Relaxed surfaces of Tl6Ti2O7 (R-3)

Miller indices refer to the conventional cell with roughly a = 11.5 Å, c = 7.8 Å. A slab's termination, or an adsorbate's site, needn't be the most stable one. Unless it was free, the lattice is the bulk crystal's, which may come from another functional.

A (11-20) slab (14 O, 4 Ti and 12 Tl atoms), relaxed in r2SCAN+rVV10:
30
Lattice="6.9495 0 0 2.753 7.0581 0 0 0 26.1374" pbc="T T F"
Tl 4.707 0.373 7.508
Tl 4.233 6.998 7.988
O 6.175 5.629 8.661
O 2.906 1.639 9.004
O 5.556 0.734 9.796
Tl 8.807 5.173 9.78
Ti 4.168 1.819 10.275
Ti 5.529 5.243 10.286
O 4.793 3.549 10.362
Tl 0.768 1.812 10.646
O 4.17 6.424 10.595
O 6.891 5.322 11.503
O 3.539 1.409 11.939
Tl 8.256 6.973 12.742
Tl 2.813 3.693 12.963
Tl 4.791 6.895 13.174
Tl 6.298 3.614 13.396
O 1.312 2.121 14.198
O 7.663 5.265 14.635
Tl 4.084 1.717 15.491
O 3.434 4.163 15.543
O 2.811 7.038 15.776
Ti 0.683 1.71 15.862
Ti 9.025 5.344 15.851
O 6.244 2.795 16.342
Tl 5.747 5.415 16.357
O 1.945 1.89 17.133
O 8.379 4.959 17.476
Tl 3.372 3.589 18.149
Tl 7.093 3.156 18.63

A (10-10) slab (28 O, 8 Ti and 24 Tl atoms), relaxed in r2SCAN+rVV10:
60
Lattice="7.576 0 0 0 11.214 0 0 0 30.6934" pbc="T T F"
Tl 4.764 6.161 7.67
Tl 3.055 3.407 8.584
O 2.457 5.936 8.859
O 5.185 4.421 9.333
Tl 3.026 8.308 9.433
O 5.119 7.215 10.028
Ti 1.837 5.593 10.517
Ti 5.74 5.597 10.569
O 0.007 5.661 10.652
Tl 1.928 0.436 10.779
O 2.387 3.91 10.939
Tl 4.588 2.647 11.609
O 2.471 6.912 11.614
Tl 0.428 8.717 11.755
O 7.521 0.464 12.107
O 5.149 5.098 12.228
Tl 4.489 8.184 12.436
Tl 0.556 2.955 12.5
O 2.701 10.006 12.468
O 2.636 1.64 13.175
Tl 3.144 5.217 13.634
Ti 3.226 0.012 13.714
Ti 6.921 0.004 13.728
O 5.066 0.037 13.764
Tl 6.996 6.011 13.844
O 7.463 9.524 14.141
Tl 1.92 8.311 14.906
O 7.491 1.211 14.975
Tl 5.641 3.064 15.091
O 4.952 6.044 15.322
O 2.624 10.777 15.371
Tl 1.935 2.543 15.602
O 0.085 4.396 15.718
Tl 5.656 8.51 15.787
O 0.113 7.297 16.553
Tl 0.58 10.81 16.849
O 2.51 5.57 16.929
Ti 0.655 5.603 16.965
Ti 4.35 5.595 16.979
Tl 4.432 0.39 17.059
O 4.94 3.967 17.519
Tl 7.02 2.652 18.194
O 4.875 6.815 18.225
Tl 3.087 8.637 18.258
O 2.427 0.509 18.465
O 0.055 5.143 18.586
Tl 7.148 8.104 18.938
Tl 2.989 2.96 19.085
O 5.105 9.909 19.079
O 5.189 1.697 19.754
Tl 5.648 5.171 19.914
O 7.569 11.16 20.042
Ti 1.836 0.01 20.125
Ti 5.739 0.014 20.177
O 2.457 9.606 20.665
Tl 4.55 8.513 21.26
O 2.391 1.186 21.361
O 5.119 10.885 21.834
Tl 4.521 2.2 22.109
Tl 2.812 10.66 23.023

A (3-1-21) slab (28 O, 8 Ti and 24 Tl atoms), relaxed in r2SCAN+rVV10 with the first 26 atoms held:
60
Lattice="6.9495 0 0 0.6548 11.9803 0 0 0 28.4463" pbc="T T F"
Tl 5.525 10.884 11.734
Ti 2.079 4.71 11.763
Tl 2.105 10.591 12.02
Tl 5.647 4.504 12.095
O 4.039 8.873 12.077
O 2.753 6.237 12.571
Tl 6.809 7.971 13.048
Tl 3.401 1.884 13.123
O 1.467 3.602 13.065
Tl 6.931 1.591 13.409
Ti 3.427 7.764 13.38
O 3.481 11.443 13.957
O 6.176 10.161 14.131
O 2.083 8.551 14.315
O 4.778 7.269 14.49
Tl 0.673 5.141 15.037
Ti 4.832 10.948 15.066
Tl 4.203 4.848 15.323
O 6.137 3.13 15.381
Tl 1.45 10.742 15.398
O 4.851 0.495 15.875
Tl 1.958 2.228 16.351
Tl 6.154 8.121 16.426
O 4.22 9.839 16.369
Ti 5.525 2.022 16.684
Tl 2.734 7.828 16.713
Tl 3.099 10.83 7.491
O 1.167 9.374 7.937
Tl 2.706 4.484 8.547
O 5.1 9.876 8.552
O 1.254 2.531 8.753
Tl 6.326 4.099 8.844
Ti 6.862 10.16 8.929
O 7.454 11.889 9.308
Tl 3.984 1.549 9.656
Tl 1.739 7.649 9.67
Tl 4.97 7.764 9.92
Ti 0.633 1.437 10.03
O 6.967 9.151 10.474
O 0.784 5.148 10.566
O 3.432 3.94 10.828
O 6.248 2.362 10.871
O 2.011 1.02 11.145
O 5.593 5.712 17.302
O 4.172 2.792 17.618
O 1.356 4.37 17.575
O 6.821 1.584 17.88
O 1.292 9.561 17.972
Ti 6.971 5.295 18.416
Tl 3.289 10.949 18.526
Tl 3.62 5.183 18.79
Tl 6.52 11.063 18.776
O 0.805 6.824 19.138
Ti 1.397 8.552 19.517
Tl 1.278 2.633 19.603
O 6.351 4.201 19.694
Tl 4.899 2.248 19.9
O 3.159 8.836 19.895
O 7.092 9.338 20.509
Tl 5.161 7.882 20.956
